Relaxed structures from a DFT study of O2 adsorbed on hydroxylated β-Ga2O3(010), with 5.8 terminal OH and 5.8 bridging OH per nm²

They can include metastable forms and reference structures, such as a clean host or a free molecule. Learned potentials proposed many of the starting structures, and made any amorphous part.

A slab (Ga48H32O90, net moment 2 μB), relaxed in r2SCAN+rVV10 with the first 64 atoms held:
170
Lattice="11.595 0 0 -2.9132 11.8541 0 0 0 29" pbc="T T F"
H 0.086 2.013 5
H 5.877 2.017 5.003
H 3.481 5.823 5.08
H 9.279 5.826 5.08
H 0.776 6.104 5.14
H 6.575 6.106 5.142
H 3.143 9.469 5.338
H 8.938 9.467 5.337
O 2.661 6.245 5.365
O 8.458 6.245 5.366
O -0.102 5.953 5.536
O 5.697 5.956 5.538
O 2.764 10.25 5.752
O 8.56 10.249 5.751
O -0.211 1.915 5.909
O 5.583 1.913 5.912
H -0.789 7.461 6.334
H 5.008 7.463 6.335
H 4.661 0.448 6.402
H 10.461 0.448 6.402
H -1.98 11.414 6.382
H 3.818 11.414 6.382
H 4.384 3.201 6.571
H 10.173 3.206 6.567
Ga 0.117 4.928 7.009
Ga 5.914 4.929 7.009
Ga 2.827 6.977 6.999
Ga 8.624 6.977 7
O 1.466 0.061 7.066
O 7.263 0.061 7.067
O -1.32 7.886 7.054
O 4.476 7.888 7.054
O 1.3 11.826 7.138
O 7.098 11.827 7.137
O 1.547 3.789 7.156
O 7.344 3.789 7.156
O 4.306 3.982 7.152
O 10.102 3.982 7.155
O 1.374 8.075 7.207
O 7.172 8.075 7.207
Ga 1.709 9.922 7.244
Ga 7.506 9.922 7.244
Ga 1.116 1.959 7.26
Ga 6.912 1.959 7.261
Ga 2.921 4.041 8.534
Ga 8.717 4.042 8.535
Ga 4.236 1.048 8.644
Ga 10.034 1.049 8.644
O 2.686 2.036 8.598
O 8.483 2.036 8.598
O 0.06 5.902 8.586
O 5.857 5.903 8.587
O 2.857 5.961 8.554
O 8.654 5.961 8.554
Ga -0.029 7.827 8.558
Ga 5.768 7.827 8.558
O 0.17 9.835 8.603
O 5.967 9.835 8.604
Ga -1.381 10.825 8.586
Ga 4.416 10.825 8.587
O 2.834 9.941 8.747
O 8.632 9.941 8.747
O 0.025 1.931 8.768
O 5.823 1.93 8.769
O 4.15 3.978 10.048
O 9.948 3.979 10.047
O -1.293 7.879 10.039
O 4.504 7.88 10.04
O 1.542 3.847 10.133
O 7.339 3.847 10.133
Ga -0.035 4.838 10.068
Ga 5.762 4.837 10.068
Ga 2.897 7.002 10.074
Ga 8.694 7.002 10.073
O 1.33 8.014 10.139
O 7.128 8.014 10.139
O 4.276 0.048 10.188
O 10.073 0.049 10.188
Ga 1.33 1.869 10.22
Ga 7.128 1.868 10.22
Ga 1.549 9.992 10.213
Ga 7.347 9.993 10.213
O -1.401 11.814 10.157
O 4.396 11.813 10.158
Ga 2.984 4.042 11.564
Ga 8.782 4.042 11.56
O 0.048 5.902 11.569
O 5.846 5.902 11.567
O 2.814 5.96 11.592
O 8.611 5.959 11.592
Ga -0.127 7.819 11.565
Ga 5.67 7.819 11.564
O 0.09 9.799 11.648
O 5.888 9.8 11.647
Ga 4.353 1.064 11.732
Ga 10.152 1.064 11.733
O 0.173 1.923 11.742
O 5.97 1.923 11.743
O 2.776 2.06 11.658
O 8.574 2.06 11.658
O 2.707 9.938 11.746
O 8.505 9.941 11.746
Ga -1.478 10.814 11.714
Ga 4.319 10.811 11.714
O 4.29 4.009 13.004
O 10.088 4.008 13.001
O -1.415 7.843 13.019
O 4.382 7.845 13.019
Ga 0.082 4.893 13.088
Ga 5.877 4.893 13.085
Ga 2.799 6.955 13.139
Ga 8.596 6.957 13.137
O 4.263 0.028 13.25
O 1.637 3.911 13.172
O 7.433 3.91 13.169
O 1.244 7.943 13.164
O 7.042 7.945 13.16
Ga 1.443 9.956 13.232
Ga 7.24 9.957 13.232
O 10.059 0.03 13.252
Ga 1.411 1.898 13.258
Ga 7.205 1.893 13.259
O -1.438 11.829 13.266
O 4.359 11.825 13.264
Ga 3.209 3.995 14.524
Ga 8.999 3.994 14.51
Ga -0.299 7.849 14.53
Ga 5.499 7.848 14.529
O 0.016 1.973 14.637
O 5.82 1.962 14.643
O 2.787 2.163 14.628
O 8.578 2.163 14.632
O 0.108 5.951 14.612
O 5.91 5.955 14.605
O 0.039 9.695 14.584
O 5.838 9.693 14.584
O 2.861 5.889 14.68
O 8.654 5.889 14.676
O 2.737 9.89 14.742
O 8.536 9.89 14.741
Ga 4.211 1.019 14.816
Ga 10.006 1.022 14.817
Ga -1.407 10.8 14.81
Ga 4.389 10.797 14.809
H 5.749 2.748 15.219
H -0.073 2.769 15.194
H -0.344 5.467 15.342
H 5.456 5.46 15.329
H 3.393 6.4 15.36
H 9.188 6.394 15.358
H 2.203 10.308 15.461
H 8.002 10.307 15.46
O 4.561 4.04 15.854
O 10.318 4.04 15.867
O -1.353 7.518 16.023
O 4.444 7.515 16.022
O 1.516 11.845 16.284
O 7.32 11.851 16.285
H -1.743 8.298 16.427
H 4.055 8.294 16.429
O -1.248 11.537 16.442
O 4.558 11.528 16.442
H 0.832 0.076 16.733
H 6.651 0.093 16.729
H 0.64 11.69 16.682
H 6.446 11.691 16.683
H 10.016 3.981 16.776
H 4.268 4.057 16.769
O 1.621 3.931 16.893
O 1.351 2.897 17.453

A slab (Ga48H32O90), relaxed in r2SCAN+rVV10 with the first 64 atoms held:
170
Lattice="11.595 0 0 -2.9132 11.8541 0 0 0 29" pbc="T T F"
H 0.086 2.013 5
H 5.877 2.017 5.003
H 3.481 5.823 5.08
H 9.279 5.826 5.08
H 0.776 6.104 5.14
H 6.575 6.106 5.142
H 3.143 9.469 5.338
H 8.938 9.467 5.337
O 2.661 6.245 5.365
O 8.458 6.245 5.366
O -0.102 5.953 5.536
O 5.697 5.956 5.538
O 2.764 10.25 5.752
O 8.56 10.249 5.751
O -0.211 1.915 5.909
O 5.583 1.913 5.912
H -0.789 7.461 6.334
H 5.008 7.463 6.335
H 4.661 0.448 6.402
H 10.461 0.448 6.402
H -1.98 11.414 6.382
H 3.818 11.414 6.382
H 4.384 3.201 6.571
H 10.173 3.206 6.567
Ga 0.117 4.928 7.009
Ga 5.914 4.929 7.009
Ga 2.827 6.977 6.999
Ga 8.624 6.977 7
O 1.466 0.061 7.066
O 7.263 0.061 7.067
O -1.32 7.886 7.054
O 4.476 7.888 7.054
O 1.3 11.826 7.138
O 7.098 11.827 7.137
O 1.547 3.789 7.156
O 7.344 3.789 7.156
O 4.306 3.982 7.152
O 10.102 3.982 7.155
O 1.374 8.075 7.207
O 7.172 8.075 7.207
Ga 1.709 9.922 7.244
Ga 7.506 9.922 7.244
Ga 1.116 1.959 7.26
Ga 6.912 1.959 7.261
Ga 2.921 4.041 8.534
Ga 8.717 4.042 8.535
Ga 4.236 1.048 8.644
Ga 10.034 1.049 8.644
O 2.686 2.036 8.598
O 8.483 2.036 8.598
O 0.06 5.902 8.586
O 5.857 5.903 8.587
O 2.857 5.961 8.554
O 8.654 5.961 8.554
Ga -0.029 7.827 8.558
Ga 5.768 7.827 8.558
O 0.17 9.835 8.603
O 5.967 9.835 8.604
Ga -1.381 10.825 8.586
Ga 4.416 10.825 8.587
O 2.834 9.941 8.747
O 8.632 9.941 8.747
O 0.025 1.931 8.768
O 5.823 1.93 8.769
O 9.947 3.979 10.049
O -1.29 7.885 10.039
O 4.508 7.873 10.044
O 1.542 3.85 10.135
O 7.339 3.85 10.129
O 4.152 3.984 10.051
Ga -0.036 4.838 10.069
Ga 5.764 4.847 10.08
Ga 2.897 7.002 10.071
Ga 8.7 7.006 10.07
O 1.331 8.015 10.137
O 7.128 8.009 10.141
O 10.074 0.047 10.187
O 4.274 0.051 10.19
Ga 1.33 1.87 10.22
Ga 7.124 1.87 10.214
Ga 1.547 9.994 10.211
Ga 7.346 9.99 10.214
O -1.404 11.815 10.156
O 4.396 11.814 10.155
Ga 2.986 4.046 11.563
Ga 8.776 4.05 11.559
O 0.045 5.903 11.569
O 5.841 5.887 11.601
O 2.813 5.964 11.593
O 8.614 5.966 11.588
Ga -0.124 7.823 11.566
Ga 5.678 7.808 11.569
O 0.09 9.808 11.646
O 5.895 9.793 11.644
Ga 4.348 1.064 11.737
Ga 10.154 1.064 11.729
O 0.173 1.925 11.742
O 5.962 1.933 11.736
O 2.773 2.064 11.656
O 8.573 2.058 11.652
O 2.703 9.942 11.743
O 8.502 9.938 11.749
Ga -1.482 10.812 11.711
Ga 4.323 10.798 11.701
O 4.263 4.001 13.029
O 10.082 4.005 13.003
O -1.419 7.848 13.017
O 4.392 7.861 13.017
Ga 0.067 4.9 13.091
Ga 5.861 4.857 13.122
Ga 2.801 6.986 13.123
Ga 8.595 6.955 13.136
O 1.236 7.955 13.149
Ga 7.223 1.885 13.219
O 1.618 3.91 13.183
O 7.442 3.915 13.153
O 7.041 7.941 13.179
Ga 1.438 9.975 13.23
Ga 7.243 9.964 13.238
O 4.378 11.818 13.24
O 10.066 0.039 13.253
O 4.274 0.052 13.27
Ga 1.413 1.887 13.257
O -1.436 11.825 13.259
Ga 3.132 4.007 14.52
Ga 8.991 3.996 14.513
Ga -0.304 7.857 14.528
Ga 5.503 7.856 14.531
O 0.025 1.958 14.649
O 5.846 2.024 14.607
O 2.794 2.156 14.617
O 8.563 2.162 14.636
O 5.878 5.929 14.64
O 0.099 5.959 14.612
O 0.041 9.699 14.584
O 5.842 9.707 14.584
O 2.852 5.929 14.651
O 8.642 5.889 14.677
O 2.742 9.88 14.726
Ga 10.001 1.029 14.819
Ga 4.243 1.064 14.844
O 8.54 9.911 14.751
Ga -1.397 10.813 14.814
Ga 4.385 10.8 14.791
H -0.037 2.744 15.223
H -0.353 5.474 15.342
H 5.423 5.519 15.399
H 3.344 6.422 15.365
H 9.177 6.399 15.356
H 2.209 10.305 15.442
H 6.293 2.172 15.454
H 8.004 10.329 15.468
O 10.319 4.039 15.86
O -1.373 7.526 16.011
O 4.47 7.545 16.033
O 4.013 4.295 16.173
O 10.205 -0.001 16.286
O 1.581 11.829 16.267
H -1.772 8.306 16.407
O -1.195 11.552 16.439
O 4.499 11.611 16.394
H 4.124 8.331 16.465
H 0.924 0.165 16.726
H 0.714 11.697 16.691
H 6.419 11.703 16.687
H 3.62 11.829 16.736
O 4.422 3.087 16.81
H 10.029 4.008 16.775
O 5.842 3.208 17.04
H 5.853 3.635 17.909

A slab (Ga48H32O90, net moment 2 μB), relaxed in r2SCAN+rVV10 with the first 64 atoms held:
170
Lattice="11.595 0 0 -2.9132 11.8541 0 0 0 29" pbc="T T F"
H 0.09 2.01 5
H 5.88 2.02 5
H 3.48 5.82 5.08
H 9.28 5.83 5.08
H 0.78 6.1 5.14
H 6.58 6.11 5.14
H 3.14 9.47 5.34
H 8.94 9.47 5.34
O 2.66 6.24 5.36
O 8.46 6.24 5.37
O -0.1 5.95 5.54
O 5.7 5.96 5.54
O 2.76 10.25 5.75
O 8.56 10.25 5.75
O -0.21 1.92 5.91
O 5.58 1.91 5.91
H -0.79 7.46 6.33
H 5.01 7.46 6.34
H 4.66 0.45 6.4
H 10.46 0.45 6.4
H -1.98 11.41 6.38
H 3.82 11.41 6.38
H 4.38 3.2 6.57
H 10.17 3.21 6.57
Ga 0.12 4.93 7.01
Ga 5.91 4.93 7.01
Ga 2.83 6.98 7
Ga 8.62 6.98 7
O -1.32 7.89 7.05
O 4.48 7.89 7.05
O 1.47 0.06 7.07
O 7.26 0.06 7.07
O 1.3 11.83 7.14
O 7.1 11.83 7.14
O 1.55 3.79 7.16
O 7.34 3.79 7.16
O 4.31 3.98 7.15
O 10.1 3.98 7.16
O 1.37 8.07 7.21
O 7.17 8.07 7.21
Ga 1.71 9.92 7.24
Ga 7.51 9.92 7.24
Ga 1.12 1.96 7.26
Ga 6.91 1.96 7.26
Ga 2.92 4.04 8.53
Ga 8.72 4.04 8.54
Ga 4.24 1.05 8.64
Ga 10.03 1.05 8.64
O 2.69 2.04 8.6
O 8.48 2.04 8.6
O 0.06 5.9 8.59
O 5.86 5.9 8.59
O 2.86 5.96 8.55
O 8.65 5.96 8.55
Ga -0.03 7.83 8.56
Ga 5.77 7.83 8.56
O 0.17 9.84 8.6
O 5.97 9.84 8.6
Ga -1.38 10.82 8.59
Ga 4.42 10.82 8.59
O 0.02 1.93 8.77
O 5.82 1.93 8.77
O 2.83 9.94 8.75
O 8.63 9.94 8.75
O 4.148 3.98 10.047
O -1.295 7.881 10.039
O 4.502 7.882 10.038
O 1.54 3.847 10.135
O 7.337 3.846 10.136
O 9.947 3.978 10.052
Ga -0.036 4.837 10.072
Ga 5.761 4.836 10.07
Ga 2.895 7.002 10.071
Ga 8.693 7.001 10.069
O 1.328 8.015 10.139
O 7.126 8.016 10.139
O 4.272 0.05 10.187
O 10.07 0.05 10.186
Ga 1.326 1.868 10.22
Ga 7.125 1.867 10.221
Ga 1.548 9.995 10.214
Ga 7.346 9.995 10.215
O -1.404 11.814 10.159
O 4.394 11.812 10.158
Ga 2.981 4.044 11.56
Ga 8.779 4.041 11.563
O 0.048 5.903 11.572
O 5.844 5.904 11.569
O 2.814 5.963 11.593
O 8.609 5.958 11.587
Ga -0.129 7.819 11.566
Ga 5.668 7.821 11.565
O 0.088 9.801 11.649
O 5.886 9.8 11.647
Ga 4.349 1.065 11.731
Ga 10.149 1.064 11.731
O 0.17 1.923 11.744
O 5.967 1.921 11.742
O 2.772 2.062 11.661
O 8.572 2.059 11.66
O 2.704 9.941 11.747
O 8.503 9.943 11.749
Ga -1.48 10.816 11.717
Ga 4.317 10.813 11.715
O 4.288 4.007 12.999
O 10.089 4.009 13.003
O -1.418 7.842 13.017
O 4.383 7.847 13.022
Ga 0.079 4.9 13.094
Ga 5.877 4.891 13.085
Ga 2.797 6.963 13.137
Ga 8.594 6.952 13.133
O 1.634 3.915 13.175
O 7.431 3.907 13.165
O 1.24 7.943 13.164
O 7.043 7.946 13.163
Ga 1.437 9.957 13.233
Ga 7.24 9.96 13.234
O 4.258 0.032 13.252
O 10.06 0.033 13.253
Ga 1.406 1.899 13.26
Ga 7.204 1.896 13.258
O -1.44 11.83 13.268
O 4.36 11.829 13.265
Ga 3.208 3.994 14.514
Ga 9.003 3.995 14.515
Ga -0.31 7.849 14.537
Ga 5.506 7.849 14.529
O 0.017 1.968 14.645
O 5.814 1.968 14.64
O 2.778 2.165 14.635
O 8.574 2.167 14.637
O 5.899 5.948 14.606
O 0.099 5.955 14.623
O 0.033 9.693 14.587
O 5.838 9.697 14.581
O 2.859 5.891 14.676
O 8.643 5.881 14.67
O 2.735 9.895 14.733
Ga 4.206 1.023 14.818
Ga 10.002 1.026 14.818
O 8.531 9.899 14.753
Ga -1.409 10.804 14.813
Ga 4.388 10.797 14.807
H -0.045 2.749 15.227
H 5.755 2.746 15.225
H -0.365 5.462 15.343
H 5.447 5.465 15.337
H 9.174 6.406 15.349
H 3.381 6.393 15.364
H 2.206 10.315 15.454
H 7.995 10.332 15.462
O 4.527 4.043 15.87
O 10.327 4.046 15.87
O -1.431 7.529 15.992
O 4.475 7.527 16.036
H -1.893 8.307 16.318
O 1.522 11.845 16.281
O 7.31 11.846 16.282
O -1.236 11.539 16.444
O 4.549 11.516 16.446
H 4.142 8.314 16.476
H 0.858 0.104 16.733
H 6.636 0.07 16.735
O 1.459 7.756 16.744
H 0.649 11.686 16.682
H 6.434 11.686 16.678
H 4.224 4.009 16.781
H 10.024 4.019 16.781
O 1.592 8.738 17.431
